Relaxed point defects in HfZr2N4 (Cmcm)

Each is one defect in a periodic cell, named by the atoms that it adds and removes. Nearby atoms may have rearranged, and its site needn't be the most stable one. Unless it was free, the lattice is the bulk crystal's, which may come from another functional.

One interstitial Cu atom (CuHf10N40Zr20), relaxed in r2SCAN with the lattice free:
71
Lattice="7.7961 -5.2265 0.0005 15.5921 0 0 0 -0.0009 10.5338" pbc="T T T"
N 3.12 -0.062 0.037
Zr 4.669 -1.452 0.8
Zr 17.163 -1.452 0.8
Zr 7.785 -1.412 0.788
Zr 10.916 -1.414 0.808
Zr 14.047 -1.412 0.788
N 6.238 -2.893 1.316
N 9.34 -2.878 1.321
N 12.492 -2.878 1.321
N 15.595 -2.893 1.315
N 18.712 -2.893 1.321
N 1.528 -0.263 2.601
N 4.712 -0.263 2.601
N 10.916 -0.254 2.601
N 7.8 -0.247 2.6
N 14.032 -0.247 2.6
Hf 10.916 -4.076 2.699
Hf 7.783 -3.991 2.729
Hf 14.05 -3.991 2.729
Hf 17.151 -4.003 2.725
Hf 20.273 -4.003 2.725
N 6.232 -2.789 3.998
N 9.344 -2.776 3.973
N 12.488 -2.776 3.973
N 15.6 -2.789 3.998
N 18.712 -2.79 3.99
Zr 10.916 -1.312 4.446
Zr 4.672 -1.328 4.464
Zr 7.786 -1.283 4.468
Zr 14.047 -1.283 4.468
Zr 17.16 -1.328 4.464
N 10.916 -5.099 5.043
N 7.786 -5.106 5.119
N 14.047 -5.106 5.119
N 17.155 -5.115 5.13
N 20.269 -5.115 5.13
Zr 9.296 -3.783 5.898
Zr 12.536 -3.783 5.898
Zr 18.712 -3.836 6.031
Zr 6.22 -3.775 6.057
Zr 15.612 -3.775 6.057
N 10.916 -2.307 6.536
N 4.664 -2.341 6.576
N 7.795 -2.343 6.567
N 14.038 -2.343 6.567
N 17.168 -2.341 6.576
N 9.379 -4.984 7.876
N 12.454 -4.984 7.876
N 15.596 -4.98 7.87
N 18.712 -4.982 7.869
N 21.828 -4.98 7.87
Cu 10.916 -3.736 7.886
Hf 3.12 -1.317 7.958
Hf 6.211 -1.189 8.02
Hf 9.33 -1.228 7.992
Hf 12.502 -1.228 7.992
Hf 15.622 -1.189 8.02
N 4.667 -2.436 9.268
N 7.796 -2.443 9.277
N 10.916 -2.403 9.312
N 14.037 -2.443 9.277
N 17.166 -2.436 9.268
Zr 6.221 -3.906 9.741
Zr 15.611 -3.906 9.741
Zr 18.712 -3.943 9.746
Zr 9.306 -3.912 9.899
Zr 12.527 -3.912 9.899
N 6.248 -0.12 10.404
N 9.357 -0.105 10.427
N 12.475 -0.105 10.427
N 15.584 -0.12 10.404

One interstitial C atom (CHf10N40Zr20), relaxed in r2SCAN with the lattice free:
71
Lattice="7.8171 -5.2405 -0.003 15.6512 0.0252 -0.015 -0.0102 -0.0089 10.414" pbc="T T T"
Zr 4.697 -1.417 0.723
Zr 14.131 -1.416 0.685
Zr 17.23 -1.367 0.732
Zr 11.068 -1.32 0.713
Zr 7.785 -1.436 0.866
N 6.211 -2.924 1.265
N 12.572 -2.883 1.263
N 18.783 -2.863 1.272
N 15.662 -2.831 1.276
N 9.557 -2.869 1.436
Hf 14.094 -3.893 2.63
Hf 20.229 -3.933 2.617
C 9 -2.482 2.587
N 4.756 -0.265 2.573
N 13.937 -0.315 2.571
N 1.554 -0.232 2.573
N 10.925 -0.22 2.566
N 7.781 -0.088 2.552
Hf 11.088 -4.133 2.729
Hf 17.178 -3.942 2.65
Hf 7.579 -4.289 2.799
N 9.518 -2.754 3.8
N 15.64 -2.762 3.935
N 18.769 -2.777 3.929
N 6.202 -2.83 3.961
N 12.554 -2.792 3.957
Zr 7.777 -1.295 4.29
Zr 17.22 -1.296 4.413
Zr 14.082 -1.362 4.508
Zr 4.697 -1.34 4.459
Zr 11.031 -1.209 4.464
N 7.802 -5.064 4.946
N 10.955 -5.089 5.006
N 14.1 -5.19 5.129
N 17.2 -5.136 5.067
N 20.323 -5.155 5.178
Zr 15.65 -3.855 5.958
Zr 6.254 -3.797 5.989
Zr 9.382 -3.809 6.003
Zr 12.513 -3.826 5.971
Zr 18.758 -3.774 5.993
N 10.92 -2.356 6.467
N 4.673 -2.34 6.504
N 7.844 -2.344 6.477
N 14.098 -2.341 6.497
N 17.201 -2.301 6.477
N 9.37 -4.974 7.742
N 12.507 -4.983 7.771
N 15.651 -4.974 7.782
N 18.758 -4.972 7.767
N 21.927 -4.982 7.753
Hf 15.64 -1.281 7.893
Hf 3.156 -1.245 7.905
Hf 6.275 -1.204 7.883
Hf 9.384 -1.228 7.892
Hf 12.522 -1.185 7.859
N 4.679 -2.431 9.14
N 14.095 -2.428 9.135
N 17.209 -2.418 9.142
N 7.842 -2.423 9.18
N 10.935 -2.433 9.162
Zr 9.387 -3.944 9.549
Zr 6.264 -3.903 9.63
Zr 12.52 -3.904 9.634
Zr 18.759 -3.883 9.605
Zr 15.657 -3.957 9.655
N 3.129 -0.086 10.291
N 6.277 -0.126 10.308
N 9.397 -0.099 10.334
N 12.521 -0.088 10.257
N 15.663 -0.05 10.309

One interstitial Cl atom (ClHf10N40Zr20), relaxed in r2SCAN with the lattice free:
71
Lattice="7.8431 -5.2666 0.0133 15.6917 0.0084 0.0411 0.0274 0.0147 10.6122" pbc="T T T"
N 11.057 -5.176 0.243
Zr 7.915 -1.634 0.463
Zr 17.332 -1.387 0.725
Zr 4.822 -1.492 0.798
Zr 11.045 -1.338 0.812
Zr 14.197 -1.466 0.906
N 6.353 -2.921 1.347
N 9.387 -2.931 1.293
N 18.93 -2.89 1.334
N 12.385 -2.842 1.314
N 16.026 -2.799 1.287
N 14.852 -3.452 1.394
Hf 11.014 -4.223 2.214
Hf 17.627 -3.796 2.733
Cl 8.03 -0.404 2.674
N 1.579 -0.268 2.659
N 4.764 -0.334 2.674
N 14.226 -0.265 2.71
N 11.038 -0.195 2.703
Hf 20.619 -4.064 2.793
Hf 7.986 -3.96 2.797
Hf 13.941 -4.054 3.235
N 6.318 -2.877 4.103
N 9.357 -2.837 4.148
N 15.727 -2.846 4.101
N 18.866 -2.848 4.088
N 12.597 -2.818 4.164
Zr 10.968 -1.448 4.528
Zr 4.71 -1.403 4.598
Zr 14.154 -1.298 4.632
Zr 17.251 -1.331 4.6
Zr 7.843 -1.502 4.948
N 14.125 -5.178 5.194
N 7.879 -5.253 5.331
N 20.425 -5.232 5.297
N 3.161 -0.106 5.529
N 9.438 -0.09 5.498
Zr 18.838 -3.971 6.134
Zr 9.457 -3.95 6.171
Zr 6.252 -3.903 6.196
Zr 12.559 -3.884 6.214
Zr 15.721 -3.829 6.165
N 4.7 -2.444 6.608
N 11.023 -2.416 6.647
N 17.272 -2.43 6.638
N 7.847 -2.478 6.732
N 14.144 -2.397 6.713
Hf 3.156 -1.275 7.759
N 9.461 -5.067 7.989
N 21.998 -5.071 8.019
N 12.553 -5.028 8.033
N 15.71 -5.019 7.989
N 18.915 -5.035 7.998
Hf 12.596 -1.301 8.044
Hf 9.477 -1.168 7.963
Hf 15.73 -1.267 8.117
Hf 6.262 -1.165 8.244
N 7.95 -2.565 9.283
N 11.082 -2.443 9.335
N 17.402 -2.404 9.316
N 4.776 -2.5 9.354
N 14.199 -2.433 9.397
Zr 6.327 -4.082 9.822
Zr 9.521 -3.942 9.759
Zr 18.899 -3.862 9.814
Zr 12.643 -3.868 9.924
Zr 15.732 -3.95 9.926
N 6.319 -0.276 10.291
N 9.429 -0.102 10.487
N 15.777 -0.106 10.486
N 12.619 -0.057 10.632

One interstitial Ag atom (AgHf10N40Zr20), relaxed in r2SCAN with the lattice free:
71
Lattice="7.8087 -5.2469 0.0014 15.6173 0 0 0 -0.0028 10.5802" pbc="T T T"
N 3.127 -0.048 0.071
Zr 4.678 -1.463 0.813
Zr 17.193 -1.463 0.812
Zr 7.793 -1.412 0.798
Zr 10.936 -1.415 0.836
Zr 14.078 -1.412 0.798
N 6.248 -2.899 1.326
N 9.354 -2.896 1.331
N 12.517 -2.896 1.331
N 15.623 -2.899 1.326
N 18.744 -2.895 1.333
N 1.533 -0.279 2.62
N 4.721 -0.279 2.62
N 7.821 -0.252 2.613
N 14.05 -0.252 2.613
N 10.936 -0.232 2.61
Hf 10.936 -4.124 2.704
Hf 7.793 -4.021 2.718
Hf 14.078 -4.021 2.718
Hf 17.18 -4.017 2.739
Hf 20.309 -4.017 2.739
N 6.242 -2.806 4.01
N 9.353 -2.796 3.976
N 12.518 -2.796 3.976
N 15.629 -2.806 4.01
N 18.744 -2.802 4.006
Zr 10.936 -1.314 4.448
Zr 4.678 -1.348 4.484
Zr 7.789 -1.294 4.466
Zr 14.082 -1.294 4.466
Zr 17.193 -1.348 4.484
N 7.798 -5.134 5.123
N 10.936 -5.122 5.051
N 14.073 -5.134 5.123
N 17.178 -5.136 5.127
N 20.31 -5.136 5.127
Zr 9.285 -3.789 5.856
Zr 12.586 -3.789 5.856
Zr 18.744 -3.87 6.047
Zr 6.221 -3.819 6.073
Zr 15.65 -3.819 6.073
N 10.936 -2.204 6.482
N 4.673 -2.396 6.593
N 7.806 -2.373 6.581
N 14.065 -2.373 6.581
N 17.198 -2.396 6.593
N 9.323 -5.126 7.92
N 12.549 -5.126 7.92
N 15.63 -5.021 7.911
N 18.744 -4.986 7.917
N 21.858 -5.021 7.911
Ag 10.936 -3.774 7.901
Hf 3.127 -1.379 7.994
Hf 6.246 -1.255 8.029
Hf 15.625 -1.255 8.029
Hf 9.36 -1.222 8.031
Hf 12.511 -1.222 8.031
N 4.679 -2.471 9.319
N 7.817 -2.465 9.331
N 14.054 -2.465 9.331
N 17.192 -2.471 9.319
N 10.936 -2.318 9.423
Zr 18.744 -3.966 9.815
Zr 6.225 -3.935 9.791
Zr 15.646 -3.935 9.791
Zr 9.3 -3.928 9.996
Zr 12.571 -3.928 9.996
N 6.265 -0.096 10.525
N 9.366 -0.092 10.505
N 12.505 -0.092 10.505
N 15.606 -0.096 10.525

One interstitial O atom (Hf10N40OZr20), relaxed in r2SCAN with the lattice free:
71
Lattice="7.8845 -5.2454 -0.0055 15.7884 0.0292 0.0249 0.0168 0.0359 10.5343" pbc="T T T"
N 7.883 -5.121 0.206
N 14.158 -5.113 0.228
Zr 14.178 -1.315 0.73
Zr 11.039 -1.495 0.849
Zr 4.711 -1.448 0.822
Zr 17.365 -1.442 0.832
Zr 7.853 -1.313 0.784
N 6.333 -2.805 1.171
N 12.643 -2.803 1.239
N 15.742 -2.788 1.218
N 9.421 -2.817 1.27
N 18.922 -2.831 1.34
Hf 7.874 -4.164 2.19
Hf 14.138 -4.082 2.318
N 11.05 -0.253 2.627
N 1.578 -0.247 2.625
N 4.712 -0.244 2.636
N 7.864 -0.227 2.615
N 14.197 -0.239 2.601
Hf 17.325 -4.106 2.88
Hf 20.515 -4.106 2.922
Hf 11.019 -4.091 3.019
N 6.257 -2.797 3.92
N 12.695 -2.839 3.98
N 15.853 -2.764 3.961
N 9.569 -2.776 4.089
N 18.96 -2.731 4.057
Zr 7.874 -1.49 4.433
Zr 14.223 -1.462 4.422
Zr 4.733 -1.361 4.484
Zr 17.378 -1.331 4.506
Zr 11.035 -1.263 4.556
N 17.359 -5.055 4.939
N 20.519 -5.072 4.975
N 11.043 -5.078 5.054
N 6.357 -0.104 5.468
N 15.827 -0.051 5.513
Zr 6.305 -3.923 5.958
Zr 15.862 -3.881 5.975
Zr 12.762 -3.804 6.047
Zr 9.439 -3.84 6.077
Zr 18.969 -3.709 6.101
N 7.703 -2.469 6.38
N 14.321 -2.414 6.439
N 4.718 -2.384 6.533
N 17.367 -2.379 6.542
N 11.514 -2.213 6.602
O 10.132 -1.932 6.717
Hf 6.362 -1.133 7.503
Hf 15.807 -1.114 7.587
N 9.482 -4.971 7.892
N 12.654 -4.988 7.882
N 15.77 -4.908 7.89
N 18.954 -4.892 7.931
N 22.112 -4.945 7.888
Hf 3.2 -1.135 8.185
Hf 12.655 -1.048 8.223
Hf 9.411 -0.937 8.433
N 7.916 -2.352 9.218
N 14.192 -2.357 9.229
N 4.704 -2.41 9.304
N 11.04 -2.404 9.341
N 17.379 -2.353 9.313
Zr 12.629 -3.878 9.746
Zr 9.489 -3.85 9.75
Zr 6.321 -3.72 9.673
Zr 15.769 -3.67 9.739
Zr 18.967 -3.845 9.847
N 3.175 -0.092 10.299
N 12.648 -0.047 10.331
N 9.463 -0.021 10.389

One interstitial F atom (FHf10N40Zr20), relaxed in r2SCAN with the lattice free:
71
Lattice="7.8284 -5.2405 0.0407 15.6643 0.0112 0.0331 0.0222 -0.0482 10.5175" pbc="T T T"
N 20.298 -5.227 0.093
N 7.784 -5.131 0.152
N 17.14 -5.116 0.241
Zr 4.625 -1.355 0.729
Zr 17.226 -1.3 0.747
Zr 7.706 -1.325 0.777
Zr 10.768 -1.279 0.786
Zr 14.093 -1.293 0.833
F 12.222 -2.807 1.197
N 9.263 -2.75 1.236
N 6.195 -2.81 1.29
N 18.795 -2.806 1.313
N 15.858 -2.66 1.278
N 14.658 -3.285 1.379
Hf 7.824 -3.994 2.508
Hf 17.266 -4.042 2.591
Hf 20.363 -3.978 2.634
N 4.686 -0.3 2.632
N 1.501 -0.25 2.645
N 7.876 -0.326 2.7
N 10.965 -0.247 2.656
N 14.076 -0.231 2.662
Hf 10.901 -4.237 3.102
Hf 14.104 -4.278 3.18
N 6.235 -2.894 3.984
N 9.367 -2.883 4.006
N 12.512 -2.859 3.997
N 15.673 -2.892 4.035
N 18.778 -2.895 3.998
Zr 4.672 -1.484 4.54
Zr 7.834 -1.476 4.537
Zr 17.176 -1.462 4.507
Zr 10.944 -1.369 4.514
Zr 14.075 -1.353 4.511
N 10.925 -5.175 5.074
N 14.09 -5.218 5.202
N 12.513 -0.041 5.324
N 9.392 -0.104 5.414
N 15.627 -0.1 5.425
Zr 6.236 -3.897 6.117
Zr 9.354 -3.936 6.091
Zr 15.66 -3.927 6.123
Zr 18.778 -3.913 6.124
Zr 12.509 -3.829 6.062
N 4.65 -2.399 6.552
N 7.817 -2.444 6.564
N 10.951 -2.424 6.559
N 14.059 -2.42 6.571
N 17.226 -2.401 6.561
N 12.457 -5.019 7.838
Hf 9.384 -1.237 7.777
Hf 15.635 -1.226 7.796
N 9.376 -5.025 7.91
Hf 12.51 -1.233 7.935
N 15.661 -4.992 7.956
N 18.765 -5.011 7.968
N 21.901 -5.005 7.972
Hf 3.069 -1.298 7.956
Hf 6.261 -1.199 8.074
N 4.643 -2.488 9.239
N 7.789 -2.427 9.235
N 10.922 -2.391 9.248
N 17.233 -2.39 9.239
N 14.057 -2.383 9.254
Zr 12.463 -3.975 9.593
Zr 6.212 -3.911 9.776
Zr 18.747 -3.869 9.796
Zr 9.345 -3.822 9.77
Zr 15.552 -3.814 9.834
N 6.176 -0.203 10.154
N 10.974 -5.272 10.412

One interstitial Li atom (Hf10LiN40Zr20), relaxed in r2SCAN with the lattice free:
71
Lattice="-7.8267 -5.2246 -0.5814 15.6542 0.0001 1.1717 0.785 -0.0087 10.5125" pbc="T T T"
N -7.329 -5.016 -0.246
N -4.213 -5.017 -0.012
N -1.088 -5.022 0.223
N 2.054 -5.049 0.469
Zr -1.09 -1.29 0.639
N 5.198 -5.02 0.694
Zr 2.022 -1.339 0.883
N -2.7 -2.791 1.01
Zr 5.137 -1.291 1.109
N 0.423 -2.795 1.238
N 3.551 -2.795 1.476
Zr 8.223 -1.326 1.453
N 6.676 -2.79 1.715
Zr 11.46 -1.326 1.698
N 9.812 -2.795 1.983
Hf -4.372 -4.089 2.058
Hf -1.245 -4.047 2.277
Hf 1.901 -4.062 2.523
Hf 5.044 -4.049 2.748
N 1.878 -0.283 2.821
Hf 8.176 -4.083 3.004
N 5.008 -0.272 3.054
N 8.131 -0.251 3.311
N 11.274 -0.251 3.546
N -2.911 -2.9 3.738
N 14.403 -0.266 3.753
N 0.216 -2.895 3.98
N 3.344 -2.904 4.226
Zr -1.375 -1.452 4.272
N 6.476 -2.898 4.45
Zr 1.748 -1.463 4.527
N 9.6 -2.903 4.693
Zr 4.879 -1.457 4.755
Zr 8.002 -1.461 4.997
Zr 11.139 -1.477 5.235
Zr -3.071 -3.938 5.731
N 3.237 -0.156 5.657
N 6.36 -0.157 5.895
Zr 0.057 -3.92 5.972
N 9.494 -0.152 6.122
Zr 3.197 -3.924 6.205
Zr 6.332 -3.922 6.445
N 12.637 -0.152 6.356
N -1.538 -2.491 6.459
N 15.766 -0.154 6.592
Zr 9.467 -3.939 6.674
N 1.589 -2.491 6.699
N 4.711 -2.491 6.934
N 7.84 -2.489 7.162
N 10.984 -2.491 7.353
N -6.34 -4.968 7.528
Hf -0.031 -1.165 7.523
N -3.226 -4.967 7.76
Hf 3.08 -1.186 7.758
N -0.095 -4.98 7.969
Hf 6.19 -1.163 7.99
Hf 9.291 -1.17 8.124
N 3.047 -5.023 8.213
N 6.191 -4.98 8.439
Hf 12.538 -1.174 8.365
Zr -4.895 -3.833 9.159
N -0.182 -2.324 9.241
Zr -1.784 -3.76 9.365
N 2.952 -2.343 9.476
Zr 1.346 -3.798 9.617
N 6.086 -2.326 9.712
Zr 4.519 -3.799 9.854
N 9.26 -2.26 9.953
Zr 7.651 -3.761 10.071
N 12.297 -2.26 10.18
Li 10.772 -1.066 10.169

One interstitial S atom (Hf10N40SZr20), relaxed in r2SCAN with the lattice free:
71
Lattice="7.8752 -5.2654 -0.5422 15.7512 0.0048 -1.1858 -0.7956 -0.1014 10.6214" pbc="T T T"
N 20.807 -5.091 -1.352
N 17.659 -5.137 -1.266
N 14.413 -5.106 -0.931
N 11.305 -5.092 -0.627
N 8.179 -5.101 -0.383
Zr 14.536 -1.276 -0.34
N 19.303 -2.71 -0.1
Zr 11.37 -1.271 -0.082
Zr 8.203 -1.303 -0.025
N 16.14 -2.652 0.097
N 12.976 -2.713 0.391
Zr 5.072 -1.272 0.396
N 9.808 -2.712 0.61
Zr 1.899 -1.28 0.592
Hf 20.99 -4.086 0.751
N 6.714 -2.714 0.838
Hf 17.906 -4 0.954
N 16.225 -5.243 1.086
Hf 14.515 -4.029 1.203
Hf 11.431 -4.09 1.477
N 14.692 -0.197 1.645
Hf 8.339 -4.027 1.726
N 11.57 -0.15 1.792
N 5.154 -0.167 2.291
N 2.048 -0.201 2.594
N 17.932 -2.845 2.695
N 14.756 -2.849 2.938
Zr 16.356 -1.415 3.02
N 11.662 -3.001 3.265
Zr 13.219 -1.499 3.313
S 8.468 -0.065 3.304
N 8.481 -3.093 3.59
N 5.286 -3.003 3.741
Zr 10.157 -1.764 3.982
Zr 3.754 -1.494 4.028
Zr 6.882 -1.762 4.221
Zr 21.146 -4.097 4.545
N 14.879 -0.296 4.469
Zr 18.032 -4.017 4.606
N 11.735 -0.325 4.724
Zr 14.935 -4.014 4.84
N 16.526 -2.582 5.249
N 5.44 -0.323 5.208
Zr 11.844 -4.11 5.253
N 8.614 -0.375 5.344
N 2.294 -0.299 5.414
Zr 8.625 -4.118 5.532
N 13.436 -2.592 5.52
N 10.291 -2.646 5.873
N 7.026 -2.65 6.104
N 3.87 -2.593 6.238
N 21.378 -5.129 6.428
Hf 15.033 -1.289 6.49
N 18.293 -5.084 6.679
N 15.001 -5.09 6.945
Hf 11.906 -1.27 6.868
N 11.89 -5.128 7.145
Hf 8.771 -1.164 7.264
N 8.762 -5.155 7.397
Hf 5.59 -1.27 7.351
Hf 2.447 -1.309 7.469
N 16.734 -2.457 8.029
Zr 18.345 -3.865 8.343
N 13.528 -2.451 8.286
Zr 15.171 -3.83 8.573
N 10.412 -2.463 8.555
N 7.273 -2.484 8.741
Zr 12.019 -3.887 8.85
N 4.16 -2.46 8.979
Zr 8.893 -3.91 9.091
Zr 5.725 -3.903 9.329
